Relaxed structures from a DFT study of NH2 adsorbed on Ru(0001)

They can include metastable forms and reference structures, such as a clean host or a free molecule. Learned potentials proposed many of the starting structures, and made any amorphous part.

A slab (H2NRu64), relaxed in rev-vdW-DF2 with the first 32 atoms held:
67
Lattice="10.8425 0 0 -5.4212 9.3898 0 0 0 22.5" pbc="T T F"
Ru 0 1.565 6
Ru 2.711 1.565 6
Ru 5.421 1.565 6
Ru 8.132 1.565 6
Ru -1.355 3.912 6
Ru 1.355 3.912 6
Ru 4.066 3.912 6
Ru 6.777 3.912 6
Ru -2.711 6.26 6
Ru 0 6.26 6
Ru 2.711 6.26 6
Ru 5.421 6.26 6
Ru -4.066 8.607 6
Ru -1.355 8.607 6
Ru 1.355 8.607 6
Ru 4.066 8.607 6
Ru 1.355 0.783 8.138
Ru 4.066 0.783 8.138
Ru 6.777 0.783 8.138
Ru 9.487 0.783 8.138
Ru 0 3.13 8.138
Ru 2.711 3.13 8.138
Ru 5.421 3.13 8.138
Ru 8.132 3.13 8.138
Ru -1.355 5.477 8.138
Ru 1.355 5.477 8.138
Ru 4.066 5.477 8.138
Ru 6.777 5.477 8.138
Ru -2.711 7.825 8.138
Ru 0 7.825 8.138
Ru 2.711 7.825 8.138
Ru 5.421 7.825 8.138
Ru 0 1.556 10.26
Ru 2.717 1.552 10.265
Ru 5.434 1.557 10.263
Ru 8.14 1.558 10.275
Ru -1.346 3.908 10.269
Ru 1.359 3.904 10.268
Ru 4.078 3.903 10.267
Ru 6.781 3.906 10.266
Ru -2.703 6.244 10.269
Ru 0.006 6.256 10.269
Ru 2.718 6.257 10.267
Ru 5.43 6.258 10.269
Ru -4.069 8.61 10.269
Ru -1.341 8.608 10.268
Ru 1.361 8.603 10.268
Ru 4.075 8.603 10.268
Ru 6.776 0.775 12.33
Ru 9.493 0.777 12.33
Ru 0.001 3.131 12.328
Ru 5.429 3.133 12.329
Ru 8.135 3.124 12.332
Ru 2.717 3.184 12.312
Ru -1.345 5.463 12.333
Ru 1.357 5.482 12.33
Ru 4.07 5.481 12.328
Ru 6.774 5.463 12.331
Ru -2.709 7.762 12.299
Ru 0.012 7.811 12.333
Ru 2.713 7.823 12.335
Ru 5.415 7.809 12.336
Ru 1.393 0.777 12.398
Ru 4.034 0.77 12.399
N 2.713 0.719 14.046
H -2.709 9.277 14.646
H 2.713 1.54 14.659
